Relaxed structures: Cmcm ZrSi2(001) on R-3 ZnPtF6(01-12)

3 cells of ZrSi2(001) on 3 of ZnPtF6(01-12), with [1-10] along [20-2-1]; the film is strained by +1.3% and −4.7% in the plane and +0.9% along its normal. The learned potential PET-MAD placed the film on the substrate, for up to three pairs of terminations. DFT then relaxed up to 6 Å on each side of the interface, with the rest of the substrate held and the rest of the film rigid, and the same atoms of each slab alone.

The interface (90 F, 15 Pt, 42 Si, 15 Zn and 21 Zr atoms), relaxed in r2SCAN+rVV10:
183
Lattice="4.8846 5.3852 0 -9.7692 5.3852 0 0 0 44.8" pbc="T T F"
F -6.603 4.907 6.953
F -1.718 4.907 6.953
F 3.167 4.907 6.953
F -3.301 2.999 8.105
F 1.583 2.999 8.105
F -8.895 5.687 8.126
F -4.011 5.687 8.126
F 0.874 5.687 8.126
F -3.301 8.384 8.105
Pt -7.329 4.661 8.679
Pt -2.444 4.661 8.679
Pt 2.44 4.661 8.679
Zn 0.079 1.945 8.864
Zn -4.805 7.33 8.864
Zn 0.079 7.33 8.864
F -1.604 0.951 9.233
F -5.757 3.636 9.209
F -0.873 3.636 9.209
F -6.488 6.336 9.233
F -1.604 6.336 9.233
F -5.757 9.021 9.209
F -3.208 4.379 10.5
F 1.676 4.379 10.5
F -3.208 9.764 10.5
F 0.845 1.685 10.651
F -4.04 7.071 10.651
F 0.845 7.071 10.651
F -1.558 2.418 11.775
F -5.683 5.148 11.793
F -0.798 5.148 11.793
F 4.087 5.148 11.793
F -6.443 7.803 11.775
F -1.558 7.803 11.775
Pt 0.007 1.435 12.393
Zn -7.335 4.13 12.35
Zn -2.45 4.13 12.35
Zn 2.434 4.13 12.35
Pt -4.877 6.82 12.393
Pt 0.007 6.82 12.393
F -4.087 3.119 12.953
F 0.798 3.119 12.953
F -8.18 5.849 12.968
F -3.296 5.849 12.968
F 1.589 5.849 12.968
F -4.087 8.504 12.953
F -0.791 1.187 14.145
F -5.676 6.572 14.145
F -0.791 6.572 14.145
F -6.535 3.893 14.212
F -1.651 3.893 14.212
F 3.234 3.893 14.212
F -3.24 1.961 15.404
F 1.645 1.961 15.404
F -4.031 4.616 15.389
F 0.853 4.616 15.389
F -3.24 7.346 15.404
F -4.031 10.001 15.389
Zn 0 0.955 15.98
Pt -2.442 3.647 15.98
Pt 2.442 3.647 15.98
Zn -4.885 6.34 15.98
Zn 0 6.34 15.98
Pt -2.442 9.033 15.98
F -0.853 2.679 16.572
F -6.529 5.334 16.557
F -1.645 5.334 16.557
F 3.24 5.334 16.557
F -5.738 8.064 16.572
F -0.853 8.064 16.572
F -3.234 3.402 17.748
F 1.651 3.402 17.748
F -3.234 8.787 17.748
F -8.978 6.108 17.816
F -4.093 6.108 17.816
F 0.791 6.108 17.816
F -1.589 1.446 18.993
F -5.682 4.176 19.008
F -0.797 4.176 19.008
F -6.473 6.831 18.993
F -1.589 6.831 18.993
F -5.682 9.561 19.008
Zn -2.442 8.548 19.522
Pt -0.022 0.474 19.569
Pt -4.87 5.851 19.577
Pt -0.017 5.862 19.564
Zn -2.398 3.15 19.67
Zn 2.52 3.161 19.737
F 0.853 2.121 20.124
F 0.788 7.542 20.138
F -8.223 4.81 20.16
F -3.314 4.878 20.184
F 1.503 4.852 20.231
F -3.953 7.462 20.181
F -1.383 3.147 21.307
F -0.887 5.742 21.296
F 3.907 5.699 21.267
F -6.022 8.511 21.305
F -5.601 5.538 21.369
F 1.325 3.208 22.453
F -3.91 3.394 22.533
Zn -0.269 4.271 22.483
F -8.688 5.665 22.557
F -2.297 8.095 22.629
Zn -5.217 9.686 22.623
Zn -4.922 4.86 23.119
F 0.867 5.903 23.118
Pt -7.456 7.071 23.209
Pt -2.771 2.033 23.456
F -1.524 3.552 23.853
F -6.202 8.484 23.879
F -6.45 5.532 24.041
F -3.999 6.413 24.007
Pt -2.421 7.486 24.542
F 3.249 6.138 24.569
F -4.163 9.743 24.627
F -5.577 3.106 24.715
F 0.523 4.169 25.095
F -3.401 4.101 25.6
F -8.201 6.548 25.688
F 0.919 6.498 25.757
Si -0.138 3.803 26.502
Zr -3.574 9.698 26.491
Zr 2.919 6.248 26.661
Si -2.796 6.832 26.732
Zr -0.194 7.962 26.723
Si -6.193 8.857 26.731
Si -2.469 3.603 26.91
Si 0.642 1.647 27.009
Si -5.807 5.29 27.043
Si -7.474 6.187 28.637
Si 1.038 6.356 28.633
Zr -4.853 7.195 28.624
Si -2.176 8.29 28.566
Si -5.469 10.029 28.634
Zr 1.642 3.575 28.707
Si -4.158 4.4 28.661
Zr -1.525 5.361 28.684
Si -0.975 2.566 28.844
Si 0.724 1.7 30.544
Si -2.548 3.507 30.528
Si 0.376 5.083 30.534
Si -5.787 5.307 30.525
Si -2.888 6.905 30.485
Zr -0.241 7.939 30.524
Si -6.146 8.681 30.53
Zr -3.514 9.739 30.528
Zr 3.001 6.123 30.572
Si -0.927 2.621 32.389
Zr 1.663 3.554 32.39
Si -4.183 4.416 32.389
Zr -1.593 5.35 32.39
Si -7.44 6.211 32.389
Si 1.064 6.436 32.39
Zr -4.849 7.145 32.39
Si -2.193 8.231 32.39
Si -5.449 10.026 32.39
Si 0.733 1.711 34.2
Si -2.523 3.506 34.2
Si 0.359 5.065 34.238
Si -5.779 5.302 34.2
Zr 3.023 6.163 34.211
Si -2.897 6.86 34.238
Zr -0.233 7.959 34.211
Si -6.154 8.655 34.238
Zr -3.49 9.754 34.211
Si -0.928 2.603 36.118
Zr 1.666 3.566 36.104
Si -4.184 4.398 36.118
Zr -1.59 5.361 36.104
Si -7.441 6.193 36.118
Si 1.058 6.432 36.087
Zr -4.846 7.156 36.104
Si -2.198 8.227 36.087
Si -5.454 10.022 36.087
Si 0.708 1.653 37.78
Si -2.549 3.448 37.78
Si -5.805 5.244 37.78
Zr 2.998 6.133 37.883
Zr -0.258 7.929 37.883
Zr -3.514 9.724 37.883
Si 0.419 5.245 38.042
Si -2.838 7.04 38.042
Si -6.094 8.835 38.042

The strained slab of Cmcm ZrSi2(001) alone (42 Si and 21 Zr atoms), relaxed in r2SCAN+rVV10:
63
Lattice="4.8846 5.3852 0 -9.7692 5.3852 0 0 0 25.6" pbc="T T F"
Si 0.833 5.497 7.155
Si -2.424 7.292 7.155
Si -5.68 9.087 7.155
Zr -1.474 1.012 7.29
Zr -4.731 2.807 7.29
Zr -7.987 4.602 7.29
Si 1.137 1.951 7.355
Si -2.12 3.746 7.355
Si -5.377 5.541 7.355
Si -0.502 2.878 9.014
Si -3.758 4.673 9.014
Si -7.015 6.468 9.014
Zr 2.086 3.859 9.067
Zr -1.17 5.654 9.067
Si 1.481 6.715 9.085
Zr -4.427 7.449 9.067
Si -1.775 8.511 9.085
Si -5.032 10.306 9.085
Si 1.133 1.986 10.943
Si -2.123 3.78 10.943
Si 0.768 5.348 10.935
Si -5.38 5.576 10.942
Si -2.488 7.143 10.935
Si -5.745 8.938 10.935
Zr -1.465 1.036 10.953
Zr -4.721 2.831 10.953
Zr -7.978 4.626 10.953
Si -0.52 2.896 12.802
Zr 2.07 3.829 12.802
Si -3.776 4.691 12.802
Zr -1.186 5.625 12.802
Si -7.033 6.486 12.802
Si 1.47 6.711 12.802
Zr -4.443 7.42 12.802
Si -1.786 8.506 12.802
Si -5.042 10.301 12.802
Zr -1.454 1.053 14.623
Si 1.14 1.986 14.612
Zr -4.711 2.848 14.623
Si -2.116 3.781 14.612
Zr -7.967 4.643 14.623
Si -5.372 5.577 14.612
Si 0.766 5.34 14.65
Si -2.49 7.135 14.65
Si -5.747 8.93 14.65
Si -0.521 2.878 16.53
Zr 2.073 3.841 16.517
Si -3.777 4.673 16.53
Zr -1.183 5.636 16.517
Si -7.034 6.468 16.53
Si 1.465 6.707 16.5
Zr -4.439 7.431 16.517
Si -1.791 8.502 16.5
Si -5.048 10.297 16.5
Si 1.115 1.928 18.192
Si -2.142 3.723 18.192
Si -5.398 5.518 18.192
Zr -1.479 1.023 18.295
Zr -4.736 2.818 18.295
Zr -7.992 4.613 18.295
Si 0.826 5.52 18.455
Si -2.431 7.315 18.455
Si -5.687 9.11 18.455
